Relaxed surfaces of SiW4Te8 (F-43m)

Miller indices refer to the conventional cell with roughly a = 11.0 Å. A slab's termination, or an adsorbate's site, needn't be the most stable one. Unless it was free, the lattice is the bulk crystal's, which may come from another functional.

A (100) slab (2 Si, 16 Te and 8 W atoms), relaxed in r2SCAN+rVV10:
26
Lattice="7.6774 0 0 0 7.6774 0 0 0 23.1853" pbc="T T F"
Te 2.079 0 7.2
Te 5.599 0 7.2
Te 1.647 3.839 7.417
Te 6.03 3.839 7.417
W 0 1.455 8
W 0 6.223 8
Si 3.839 3.839 8.791
W 1.507 0 9.88
W 6.17 0 9.88
Te 3.839 1.714 10.332
Te 3.839 5.963 10.332
Te 0 2.091 10.508
Te 0 5.586 10.508
Te 1.748 3.839 12.677
Te 5.93 3.839 12.677
Te 2.125 0 12.853
Te 5.553 0 12.853
W 3.839 2.332 13.305
W 3.839 5.346 13.305
Si 0 0 14.394
W 2.384 3.839 15.185
W 5.293 3.839 15.185
Te 0 2.191 15.768
Te 0 5.486 15.768
Te 3.839 1.76 15.986
Te 3.839 5.917 15.986

A (311) slab (4 Si, 32 Te and 16 W atoms), relaxed in r2SCAN+rVV10 with the first 20 atoms held:
52
Lattice="7.6774 0 0 -3.8387 12.7315 0 0 0 28.4163" pbc="T T F"
W 0 11.049 11.909
Te 2.117 0.638 12.508
Te 5.56 0.638 12.508
Te 0 6.687 12.68
Te 3.839 7.064 12.845
W -1.484 8.812 13.174
W 1.484 8.812 13.174
Si 0 0 13.862
W 3.839 2.578 13.917
Te 1.706 4.115 14.134
Te 5.972 4.115 14.134
Te 3.839 10.178 14.313
Te 0 10.546 14.499
W 3.839 5.261 15.182
Te -2.117 7.583 15.781
Te 2.117 7.583 15.781
Te 3.839 0.9 15.954
Te 0 1.277 16.119
W 2.355 3.025 16.448
W 5.322 3.025 16.448
Te 2.144 3.321 7.49
Te 5.533 3.321 7.49
W 0 1.841 7.8
W 0 4.23 8.904
Te 3.839 12.398 9.216
Te -1.637 6.542 9.253
Te 1.637 6.542 9.253
Te 3.839 0.183 9.529
W 1.527 1.908 9.869
W 6.151 1.908 9.869
Si 3.839 5.886 10.52
W 0 8.385 10.772
Te -2.134 9.911 10.804
Te 2.134 9.911 10.804
Te 3.839 3.323 11.015
Te 0 3.489 11.37
Si 0 6.937 17.148
W 3.839 9.458 17.198
Te -1.76 11.099 17.262
Te 1.76 11.099 17.262
Te 0 4.428 17.583
Te 3.839 4.737 17.835
W 3.839 12.229 18.47
Si 3.839 0.185 18.983
Te 1.82 1.683 19.038
Te 5.858 1.683 19.038
Te 0 8.336 19.297
Te 3.839 7.867 19.425
W -2.388 10.093 19.57
W 2.388 10.093 19.57
Te 0 11.235 20.866
Te 3.839 11.691 21.159

A (411) slab (8 Si, 64 Te and 32 W atoms), relaxed in r2SCAN+rVV10 with the first 40 atoms held:
104
Lattice="7.6774 0 0 0 32.5723 0 0 0 27.3136" pbc="T T F"
Si 0 25.334 11.413
Te 0 6.534 12.124
Te 0 22.839 12.118
W 3.839 30.702 12.198
Te 3.839 6.926 12.25
Te 3.839 23.223 12.266
W 1.484 8.698 12.402
W 6.194 8.698 12.402
W 0 15.237 12.488
Te 2.133 16.789 12.55
Te 5.544 16.789 12.55
Te 2.117 0.499 12.56
Te 5.56 0.499 12.56
Si 3.839 12.667 12.692
Te 3.839 10.172 13.398
Te 3.839 26.439 13.403
Te 0 10.556 13.546
W 0 18.035 13.477
Te 0 26.831 13.53
W 2.355 28.603 13.681
W 5.322 28.603 13.681
W 3.839 2.57 13.768
Te 1.706 4.122 13.829
Te 5.972 4.122 13.829
Te 1.721 20.404 13.84
Te 5.956 20.404 13.84
Si 0 0 13.972
Te 0 13.772 14.683
Te 0 30.077 14.678
W 3.839 5.368 14.757
Te 3.839 14.164 14.81
Te 3.839 30.461 14.825
W 1.484 15.936 14.961
W 6.194 15.936 14.961
W 0 22.475 15.047
Te 2.117 7.737 15.119
Te 5.56 7.737 15.119
Te 2.133 24.027 15.109
Te 5.544 24.027 15.109
Si 3.839 19.905 15.251
Te 2.147 2.677 7.316
Te 5.53 2.677 7.316
W 0 1.235 7.769
Te 1.676 22.512 8.55
Te 6.002 22.512 8.55
W 0 3.73 8.618
Te 1.639 6.066 8.735
Te 6.038 6.066 8.735
W 3.839 21.099 9.012
Te 0 31.78 9.391
Te 3.839 32.32 9.649
W 1.531 1.503 9.815
W 6.146 1.503 9.815
W 3.839 23.624 9.768
Te 2.122 9.642 9.907
Te 5.555 9.642 9.907
Si 3.839 5.529 10.048
Te 2.168 25.933 10.006
Te 5.51 25.933 10.006
W 0 8.065 10.071
Te 3.839 19.105 10.689
Te 3.839 3.033 10.812
Te 0 19.612 10.912
W 0 10.768 11.015
Te 0 3.225 11.144
W 2.314 21.396 11.066
W 5.364 21.396 11.066
Te 1.704 29.45 11.212
Te 5.973 29.45 11.212
Te 1.676 13.172 11.267
Te 6.001 13.172 11.267
W 3.839 27.93 11.324
Te 3.839 17.452 15.972
Te 3.839 1.094 16.082
Te 0 1.539 16.088
W 2.389 3.31 16.144
W 5.288 3.31 16.144
W 0 25.276 16.09
Te 1.76 11.397 16.234
Te 5.918 11.397 16.234
Te 0 17.778 16.165
W 3.839 9.746 16.345
Te 1.819 27.538 16.415
Te 5.858 27.538 16.415
Si 0 7.188 16.579
Si 3.839 26.067 16.577
Te 0 4.676 17.218
W 3.839 12.647 17.336
Te 3.839 21.47 17.322
Te 0 21.033 17.368
Te 3.839 5.095 17.48
W 1.44 23.261 17.453
W 6.237 23.261 17.453
Te 2 14.858 17.624
Te 5.677 14.858 17.624
Te 0 8.835 18.566
W 2.35 10.617 18.618
W 5.328 10.617 18.618
Te 3.839 24.55 18.605
Te 3.839 8.416 18.726
Te 0 25.057 18.824
Si 0 14.424 19.215
Te 0 11.801 19.752
Te 3.839 12.357 20.033
